Relaxed crystal structures

Ag2VO4 (R-3m), relaxed in r2SCAN:
{"group": "R-3m", "cell": {"a": 6.486, "c": 14.814}, "sites": [["Ag", "3a", 0, 0, 0], ["Ag", "9d", 0.5, 0, 0.5], ["V", "6c", 0, 0, 0.3695], ["O", "6c", 0, 0, 0.2461], ["O", "18h", 0.1427, 0.8573, 0.5923]]}

Ag2VO4 (R-3m), no spin, relaxed in r2SCAN:
{"group": "R-3m", "cell": {"a": 6.467, "c": 14.892}, "sites": [["Ag", "3a", 0, 0, 0], ["Ag", "9d", 0.5, 0, 0.5], ["V", "6c", 0, 0, 0.3683], ["O", "6c", 0, 0, 0.2457], ["O", "18h", 0.143, 0.857, 0.5933]]}

Ni4VO8 (R3m), relaxed in r2SCAN:
{"group": "R3m", "cell": {"a": 5.744, "c": 14.079}, "sites": [["Ni", "3a", 0, 0, 0], ["Ni", "9b", 0.1578, 0.8422, 0.835], ["V", "3a", 0, 0, 0.3877], ["O", "3a", 0, 0, 0.2676], ["O", "3a", 0, 0, 0.7544], ["O", "9b", 0.1619, 0.8381, 0.0923], ["O", "9b", 0.1857, 0.8143, 0.5721]]}

Ag4VWO8 (F-43m), relaxed in r2SCAN:
{"group": "F-43m", "cell": {"a": 9.136}, "sites": [["V", "4a", 0, 0, 0], ["W", "4c", 0.25, 0.25, 0.25], ["Ag", "16e", 0.6297, 0.6297, 0.6297], ["O", "16e", 0.891, 0.891, 0.891], ["O", "16e", 0.363, 0.363, 0.363]]}

CuPdVO6 (P-421m), relaxed in r2SCAN:
{"group": "P-42_1m", "cell": {"a": 4.489, "c": 8.913}, "sites": [["Cu", "2c", 0, 0.5, 0.0863], ["Pd", "2c", 0, 0.5, 0.4173], ["V", "2c", 0, 0.5, 0.7694], ["O", "4e", 0.3048, 0.8048, 0.0907], ["O", "4e", 0.3105, 0.8105, 0.4076], ["O", "4e", 0.2974, 0.7974, 0.7519]]}

CuPdVO6 (P21212), relaxed in r2SCAN:
{"group": "P2_12_12", "cell": {"a": 4.419, "b": 4.553, "c": 8.905}, "sites": [["Cu", "2b", 0, 0.5, 0.0865], ["Pd", "2b", 0, 0.5, 0.4173], ["V", "2b", 0, 0.5, 0.7694], ["O", "4c", 0.2913, 0.8177, 0.0907], ["O", "4c", 0.2941, 0.826, 0.4077], ["O", "4c", 0.2816, 0.8121, 0.7518]]}

CuPdVO6 (P-421m), relaxed in r2SCANh:
{"group": "P-42_1m", "cell": {"a": 4.471, "c": 8.853}, "sites": [["Cu", "2c", 0, 0.5, 0.0863], ["Pd", "2c", 0, 0.5, 0.4169], ["V", "2c", 0, 0.5, 0.7686], ["O", "4e", 0.3042, 0.8042, 0.0917], ["O", "4e", 0.3108, 0.8108, 0.4076], ["O", "4e", 0.2977, 0.7977, 0.7526]]}

CuCoVO6 (P21), relaxed in r2SCAN:
{"group": "P2_1", "cell": {"a": 4.389, "b": 4.394, "c": 8.678, "beta": 90.06}, "sites": [["Cu", "2a", 0.239, 0, 0.4082], ["Co", "2a", 0.2367, 0.9974, 0.0767], ["V", "2a", 0.2765, 0.9973, 0.7412], ["O", "2a", 0.0461, 0.197, 0.2333], ["O", "2a", 0.0489, 0.1996, 0.9174], ["O", "2a", 0.0577, 0.1861, 0.5951], ["O", "2a", 0.4441, 0.801, 0.2373], ["O", "2a", 0.4466, 0.8057, 0.917], ["O", "2a", 0.4495, 0.7998, 0.5915]]}

CuRhVO6 (P-421m), relaxed in r2SCAN:
{"group": "P-42_1m", "cell": {"a": 4.471, "c": 8.954}, "sites": [["Cu", "2c", 0, 0.5, 0.0911], ["Rh", "2c", 0, 0.5, 0.4206], ["V", "2c", 0, 0.5, 0.7746], ["O", "4e", 0.3043, 0.8043, 0.0897], ["O", "4e", 0.3058, 0.8058, 0.4106], ["O", "4e", 0.2935, 0.7935, 0.7451]]}

CuTiVO6 (P21), relaxed in r2SCAN:
{"group": "P2_1", "cell": {"a": 4.552, "b": 4.563, "c": 8.681, "beta": 90.44}, "sites": [["Cu", "2a", 0.2359, 0, 0.4141], ["Ti", "2a", 0.2261, 0.0351, 0.0824], ["V", "2a", 0.2913, 0.0126, 0.7369], ["O", "2a", 0.0423, 0.2043, 0.2473], ["O", "2a", 0.052, 0.2027, 0.9114], ["O", "2a", 0.0546, 0.191, 0.5905], ["O", "2a", 0.442, 0.8191, 0.9078], ["O", "2a", 0.4482, 0.8108, 0.5894], ["O", "2a", 0.4521, 0.8019, 0.247]]}

CuPdVO6 (P21/m), relaxed in r2SCAN:
{"group": "P2_1/m", "cell": {"a": 6.054, "b": 6.192, "c": 6.264, "beta": 105.3}, "sites": [["Pd", "2a", 0, 0, 0], ["Cu", "2e", 0.4876, 0.25, 0.9737], ["V", "2e", 0.3164, 0.25, 0.4069], ["O", "2e", 0.1739, 0.25, 0.9199], ["O", "2e", 0.8057, 0.25, 0.0435], ["O", "2e", 0.5304, 0.25, 0.2666], ["O", "2e", 0.4524, 0.25, 0.6799], ["O", "4f", 0.154, 0.0258, 0.3188]]}

CuPdVO6 (P42nm), relaxed in r2SCAN:
{"group": "P4_2nm", "cell": {"a": 4.491, "c": 8.884}, "sites": [["V", "2a", 0, 0, 0.012], ["Cu", "2a", 0, 0, 0.3444], ["Pd", "2a", 0, 0, 0.677], ["O", "4c", 0.2995, 0.2995, 1.0086], ["O", "4c", 0.3074, 0.3074, 0.355], ["O", "4c", 0.3091, 0.3091, 0.6692]]}
